Relaxed crystal structures

Sc2ZrO (Cmmm), relaxed in r2SCAN+rVV10:
{"group": "Cmmm", "cell": {"a": 4.823, "b": 9.087, "c": 3.186}, "sites": [["Sc", "4i", 0, 0.1609, 0], ["Zr", "2c", 0.5, 0, 0.5], ["O", "2d", 0, 0, 0.5]]}

Sc2BiTe (P-6m2), relaxed in r2SCAN+rVV10:
{"group": "P-6m2", "cell": {"a": 4.217, "c": 6.855}, "sites": [["Sc", "2g", 0, 0, 0.2484], ["Bi", "1c", "1/3", "2/3", 0], ["Te", "1f", "2/3", "1/3", 0.5]]}

Sc2NiSi (P21/m), relaxed in r2SCAN+rVV10:
{"group": "P2_1/m", "cell": {"a": 5.362, "b": 3.957, "c": 6.969, "beta": 110.29}, "sites": [["Sc", "2e", 0.2074, 0.25, 0.4414], ["Sc", "2e", 0.224, 0.25, 0.9138], ["Ni", "2e", 0.6185, 0.25, 0.2862], ["Si", "2e", 0.6612, 0.25, 0.7855]]}

Sc2NiSi (Amm2), relaxed in r2SCAN+rVV10:
{"group": "Amm2", "cell": {"a": 3.966, "b": 3.492, "c": 9.991}, "sites": [["Sc", "2a", 0, 0, 0.142], ["Sc", "2b", 0.5, 0, 0.8532], ["Ni", "2a", 0, 0, 0.4294], ["Si", "2b", 0.5, 0, 0.5675]]}

Sc2NiSi (Fm-3m), relaxed in r2SCAN+rVV10:
{"group": "Fm-3m", "cell": {"a": 6.414}, "sites": [["Sc", "8c", 0.25, 0.25, 0.25], ["Ni", "4a", 0, 0, 0], ["Si", "4b", 0.5, 0.5, 0.5]]}
